Relaxed structures from a DFT study of AlH3Br adsorbed on Al-terminated Al3Ta(110)

They can include metastable forms and reference structures, such as a clean host or a free molecule. Learned potentials proposed many of the starting structures, and made any amorphous part.

A slab (Al67BrH3Ta18), relaxed in rev-vdW-DF2 with the first 48 atoms held:
89
Lattice="10.8783 0 0 -2.7196 12.8247 0 0 0 25" pbc="T T F"
Al 1.36 2.138 6
Al 4.079 2.138 6
Al 6.799 2.138 6
Al 9.518 2.138 6
Al -1.36 6.412 6
Al 1.36 6.412 6
Al 4.079 6.412 6
Al 6.799 6.412 6
Al -1.36 10.687 6
Al 1.36 10.687 6
Al 4.079 10.687 6
Al 6.799 10.687 6
Al 0 0 7.36
Ta 2.72 0 7.36
Al 5.439 0 7.36
Ta 8.159 0 7.36
Ta 0 4.275 7.36
Al 2.72 4.275 7.36
Ta 5.439 4.275 7.36
Al 8.159 4.275 7.36
Al 0 8.55 7.36
Ta 2.72 8.55 7.36
Al 5.439 8.55 7.36
Ta 8.159 8.55 7.36
Al 1.36 2.138 8.72
Al 4.079 2.138 8.72
Al 6.799 2.138 8.72
Al 9.518 2.138 8.72
Al -1.36 6.412 8.72
Al 1.36 6.412 8.72
Al 4.079 6.412 8.72
Al 6.799 6.412 8.72
Al -1.36 10.687 8.72
Al 1.36 10.687 8.72
Al 4.079 10.687 8.72
Al 6.799 10.687 8.72
Ta 0 0 10.079
Al 2.72 0 10.079
Ta 5.439 0 10.079
Al 8.159 0 10.079
Al 0 4.275 10.079
Ta 2.72 4.275 10.079
Al 5.439 4.275 10.079
Ta 8.159 4.275 10.079
Ta 0 8.55 10.079
Al 2.72 8.55 10.079
Ta 5.439 8.55 10.079
Al 8.159 8.55 10.079
Al 1.36 2.129 11.399
Al 4.08 2.141 11.442
Al 6.8 2.139 11.413
Al 9.516 2.132 11.397
Al 1.36 6.419 11.401
Al 4.079 6.41 11.421
Al 6.8 6.409 11.439
Al 9.515 6.42 11.404
Al -1.359 10.689 11.419
Al 1.36 10.698 11.42
Al 4.076 10.689 11.424
Al 6.797 10.678 11.419
Ta 5.45 4.272 12.703
Ta 2.714 0.019 12.808
Ta 8.162 0.01 12.8
Ta -0.004 4.273 12.765
Ta 2.711 8.543 12.806
Ta 8.164 8.543 12.797
Al 2.72 4.274 12.919
Al 8.16 4.283 12.951
Al -0.003 8.562 13.002
Al 8.158 12.813 12.996
Al 5.437 0.067 13.099
Al 5.439 8.484 13.094
Al 1.347 2.143 14.024
Al 9.538 2.139 14.02
Al -1.352 6.412 14.033
Al 1.33 6.408 14.027
Al 6.835 2.182 14.115
Al 4.023 6.357 14.138
Al -1.36 10.689 14.055
Al 1.365 10.694 14.059
Al 4.08 10.69 14.057
Al 6.791 10.684 14.056
Al 4.056 2.25 14.189
Al 6.825 6.356 14.182
Al 5.337 4.393 15.416
H 4.121 3.046 15.776
H 4.167 5.634 15.827
H 6.523 5.803 15.798
Br 6.913 2.908 16.658

A slab (Al67BrH3Ta18), relaxed in rev-vdW-DF2 with the first 48 atoms held:
89
Lattice="10.8783 0 0 -2.7196 12.8247 0 0 0 25" pbc="T T F"
Al 1.36 2.138 6
Al 4.079 2.138 6
Al 6.799 2.138 6
Al 9.518 2.138 6
Al -1.36 6.412 6
Al 1.36 6.412 6
Al 4.079 6.412 6
Al 6.799 6.412 6
Al -1.36 10.687 6
Al 1.36 10.687 6
Al 4.079 10.687 6
Al 6.799 10.687 6
Al 0 0 7.36
Ta 2.72 0 7.36
Al 5.439 0 7.36
Ta 8.159 0 7.36
Ta 0 4.275 7.36
Al 2.72 4.275 7.36
Ta 5.439 4.275 7.36
Al 8.159 4.275 7.36
Al 0 8.55 7.36
Ta 2.72 8.55 7.36
Al 5.439 8.55 7.36
Ta 8.159 8.55 7.36
Al 1.36 2.138 8.72
Al 4.079 2.138 8.72
Al 6.799 2.138 8.72
Al 9.518 2.138 8.72
Al -1.36 6.412 8.72
Al 1.36 6.412 8.72
Al 4.079 6.412 8.72
Al 6.799 6.412 8.72
Al -1.36 10.687 8.72
Al 1.36 10.687 8.72
Al 4.079 10.687 8.72
Al 6.799 10.687 8.72
Ta 0 0 10.079
Al 2.72 0 10.079
Ta 5.439 0 10.079
Al 8.159 0 10.079
Al 0 4.275 10.079
Ta 2.72 4.275 10.079
Al 5.439 4.275 10.079
Ta 8.159 4.275 10.079
Ta 0 8.55 10.079
Al 2.72 8.55 10.079
Ta 5.439 8.55 10.079
Al 8.159 8.55 10.079
Al 1.361 2.145 11.416
Al 4.078 2.134 11.398
Al 6.799 2.131 11.395
Al 9.523 2.138 11.422
Al 1.36 6.408 11.416
Al 4.079 6.416 11.416
Al 6.798 6.417 11.413
Al 9.515 6.407 11.418
Al -1.361 10.69 11.413
Al 1.365 10.686 11.408
Al 4.08 10.683 11.409
Al 6.799 10.685 11.413
Ta 2.732 0.004 12.766
Ta 8.15 0.001 12.779
Ta 5.433 4.276 12.779
Ta 2.731 8.559 12.78
Ta 8.157 8.563 12.781
Al 8.125 4.232 12.943
Ta -0.021 4.264 12.91
Al 2.721 4.271 13.025
Al 0.012 8.603 12.995
Al 5.445 8.551 13.016
Al 2.72 12.805 12.983
Al 8.154 12.82 13.02
Al 4.115 2.114 14.017
Al 6.77 2.109 14.019
Al -1.355 6.526 14.041
Al 4.085 10.696 14.049
Al 1.432 2.022 14.113
Al 9.457 2.063 14.128
Al 4.096 6.422 14.056
Al 6.802 6.407 14.054
Al 1.391 6.505 14.062
Al -1.356 10.7 14.058
Al 1.361 10.703 14.051
Al 6.797 10.694 14.055
H -0.832 4.641 14.541
Al 0.474 3.876 15.655
H 1.435 2.433 15.813
Br 9.434 2.676 16.677
H 1.028 4.963 16.682

A slab (Al67BrH3Ta18), relaxed in rev-vdW-DF2 with the first 48 atoms held:
89
Lattice="10.8783 0 0 -2.7196 12.8247 0 0 0 25" pbc="T T F"
Al 1.36 2.138 6
Al 4.079 2.138 6
Al 6.799 2.138 6
Al 9.518 2.138 6
Al -1.36 6.412 6
Al 1.36 6.412 6
Al 4.079 6.412 6
Al 6.799 6.412 6
Al -1.36 10.687 6
Al 1.36 10.687 6
Al 4.079 10.687 6
Al 6.799 10.687 6
Al 0 0 7.36
Ta 2.72 0 7.36
Al 5.439 0 7.36
Ta 8.159 0 7.36
Ta 0 4.275 7.36
Al 2.72 4.275 7.36
Ta 5.439 4.275 7.36
Al 8.159 4.275 7.36
Al 0 8.55 7.36
Ta 2.72 8.55 7.36
Al 5.439 8.55 7.36
Ta 8.159 8.55 7.36
Al 1.36 2.138 8.72
Al 4.079 2.138 8.72
Al 6.799 2.138 8.72
Al 9.518 2.138 8.72
Al -1.36 6.412 8.72
Al 1.36 6.412 8.72
Al 4.079 6.412 8.72
Al 6.799 6.412 8.72
Al -1.36 10.687 8.72
Al 1.36 10.687 8.72
Al 4.079 10.687 8.72
Al 6.799 10.687 8.72
Ta 0 0 10.079
Al 2.72 0 10.079
Ta 5.439 0 10.079
Al 8.159 0 10.079
Al 0 4.275 10.079
Ta 2.72 4.275 10.079
Al 5.439 4.275 10.079
Ta 8.159 4.275 10.079
Ta 0 8.55 10.079
Al 2.72 8.55 10.079
Ta 5.439 8.55 10.079
Al 8.159 8.55 10.079
Al 1.353 2.137 11.409
Al 4.081 2.136 11.408
Al 6.797 2.14 11.417
Al 9.514 2.144 11.41
Al 1.358 6.415 11.416
Al 4.085 6.412 11.41
Al 6.799 6.406 11.41
Al 9.517 6.412 11.413
Al -1.358 10.684 11.426
Al 1.361 10.693 11.414
Al 4.074 10.685 11.403
Al 6.794 10.674 11.4
Ta 8.152 0.005 12.777
Ta -0.003 4.283 12.785
Ta 5.447 4.278 12.785
Ta 8.149 8.539 12.781
Ta 2.73 8.552 12.771
Ta 2.693 0.002 12.867
Al 8.111 12.756 12.912
Al 2.737 4.332 12.994
Al 8.16 4.272 13.016
Al 5.438 8.533 12.991
Al 0 8.552 13.031
Al 2.72 12.821 13.017
Al 9.517 2.13 14.047
Al 1.372 2.277 14.039
Al 6.802 6.416 14.047
Al 4.117 10.672 14.027
Al 6.768 10.661 14.033
Al 6.808 2.144 14.059
Al 4.104 2.196 14.052
Al -1.358 6.414 14.055
Al 1.361 6.425 14.062
Al 4.08 6.426 14.055
Al -1.441 10.591 14.136
Al 1.454 10.597 14.108
H 1.574 0.372 14.326
Al 0.105 12.247 15.551
H 1.264 10.993 15.836
H -1.199 11.119 15.83
Br 2.926 0.96 17.271
